Relaxed structures: P-3m1 MgCl2(0001) on P-3m1 La2O2S(0001)

4 cells of MgCl2(0001) on 3 of La2O2S(0001), with [2-1-10] along [1-100]; the film is strained by −3.1% and −3.1% in the plane and +3.4% along its normal. The learned potential PET-MAD placed the film on the substrate, for up to three pairs of terminations. DFT then relaxed up to 6 Å on each side of the interface, with the rest of the substrate held and the rest of the film rigid, and the same atoms of each slab alone.

The interface (32 Cl, 18 La, 16 Mg, 18 O and 9 S atoms), relaxed in r2SCAN+rVV10:
93
Lattice="0 7.0017 0 -6.0636 -3.5008 0 0 0 56" pbc="T T F"
O -2.026 -1.17 6.743
O -4.048 2.33 6.743
O -0.005 2.33 6.743
La -4.048 -2.337 7.311
La -2.027 1.164 7.311
La -0.006 4.665 7.311
S -4.047 0 9.279
S -0.005 0.001 9.279
S -2.026 3.501 9.279
La -2.028 -1.17 11.236
La -4.049 2.331 11.236
La -0.007 2.331 11.236
O -4.042 -2.334 11.868
O -2.021 1.167 11.868
O 0 4.668 11.868
O -2.021 -1.167 13.648
O -4.042 2.334 13.648
O 0 2.334 13.648
La -4.042 -2.334 14.283
La -2.021 1.167 14.283
La 0 4.668 14.283
S -4.042 0 16.224
S 0 0 16.224
S -2.021 3.501 16.224
La -2.021 -1.167 18.165
La -4.042 2.334 18.165
La 0 2.334 18.165
O -4.042 -2.334 18.8
O -2.021 1.167 18.8
O 0 4.668 18.8
O -2.021 -1.167 20.58
O -4.042 2.334 20.58
O 0 2.334 20.58
La -4.042 -2.334 21.212
La -2.021 1.167 21.212
La 0 4.668 21.212
S -6.063 -3.5 23.153
S -4.043 0 23.157
S -2.021 3.501 23.156
La -6.063 -1.171 25.091
La -2.018 -1.165 25.092
La -4.046 2.337 25.091
O -2.005 1.158 25.655
O -4.057 4.659 25.657
O -0.001 4.686 25.654
Cl -5.996 -3.433 28.627
Cl -2.942 -1.667 28.642
Cl -5.99 0.04 28.65
Cl -2.985 1.829 28.647
Mg -3.976 3.574 30.047
Mg -0.935 5.318 30.048
Mg -3.973 0.069 30.062
Mg -0.945 1.814 30.054
Cl -4.979 -1.69 31.467
Cl -1.948 0.072 31.467
Cl -4.992 1.82 31.467
Cl -1.953 3.571 31.463
Cl -5.995 -3.43 34.575
Cl -2.963 -1.68 34.575
Cl -5.995 0.071 34.575
Cl -2.963 1.821 34.575
Mg -3.974 0.07 35.986
Mg -0.942 1.821 35.986
Mg -3.974 3.571 35.986
Mg -0.942 5.322 35.986
Cl -4.985 -1.681 37.395
Cl -1.953 0.07 37.395
Cl -4.985 1.82 37.395
Cl -1.953 3.57 37.395
Cl -5.995 -3.43 40.618
Cl -2.963 -1.68 40.618
Cl -5.995 0.071 40.618
Cl -2.963 1.821 40.618
Mg -3.974 0.07 42.029
Mg -0.942 1.821 42.029
Mg -3.974 3.571 42.029
Mg -0.942 5.322 42.029
Cl -4.985 -1.681 43.438
Cl -1.953 0.07 43.438
Cl -4.985 1.82 43.438
Cl -1.953 3.57 43.438
Cl -6.002 -3.433 46.505
Cl -2.97 -1.683 46.505
Cl -6.002 0.068 46.505
Cl -2.97 1.818 46.505
Mg -3.98 0.069 47.914
Mg -0.949 1.82 47.914
Mg -3.98 3.57 47.914
Mg -0.949 5.321 47.914
Cl -4.99 -1.684 49.331
Cl -1.958 0.066 49.331
Cl -4.99 1.817 49.331
Cl -1.958 3.567 49.331

The strained slab of P-3m1 MgCl2(0001) alone (32 Cl and 16 Mg atoms), relaxed in r2SCAN+rVV10:
48
Lattice="0 7.0017 0 -6.0636 -3.5008 0 0 0 34.56" pbc="T T F"
Cl -5.985 -3.425 6.935
Cl -2.953 -1.675 6.934
Cl -5.986 0.074 6.934
Cl -2.955 1.825 6.935
Mg -3.966 0.077 8.353
Mg -0.934 1.827 8.353
Mg -3.965 3.578 8.353
Mg -0.933 5.328 8.353
Cl -4.976 -1.675 9.762
Cl -1.944 0.074 9.761
Cl -4.974 1.825 9.762
Cl -1.943 3.576 9.762
Cl -5.989 -3.427 12.87
Cl -2.957 -1.677 12.87
Cl -5.989 0.074 12.87
Cl -2.957 1.824 12.87
Mg -3.968 0.073 14.281
Mg -0.936 1.824 14.281
Mg -3.968 3.574 14.281
Mg -0.936 5.325 14.281
Cl -4.979 -1.678 15.69
Cl -1.947 0.072 15.69
Cl -4.979 1.823 15.69
Cl -1.947 3.573 15.69
Cl -5.989 -3.427 18.913
Cl -2.957 -1.677 18.913
Cl -5.989 0.074 18.913
Cl -2.957 1.824 18.913
Mg -3.968 0.073 20.323
Mg -0.936 1.824 20.323
Mg -3.968 3.574 20.323
Mg -0.936 5.325 20.323
Cl -4.979 -1.678 21.733
Cl -1.947 0.072 21.733
Cl -4.979 1.823 21.733
Cl -1.947 3.573 21.733
Cl -5.995 -3.43 24.799
Cl -2.964 -1.68 24.799
Cl -5.995 0.07 24.799
Cl -2.964 1.821 24.799
Mg -3.974 0.072 26.209
Mg -0.943 1.823 26.209
Mg -3.974 3.573 26.209
Mg -0.943 5.324 26.209
Cl -4.984 -1.681 27.626
Cl -1.952 0.069 27.626
Cl -4.984 1.819 27.626
Cl -1.952 3.57 27.626
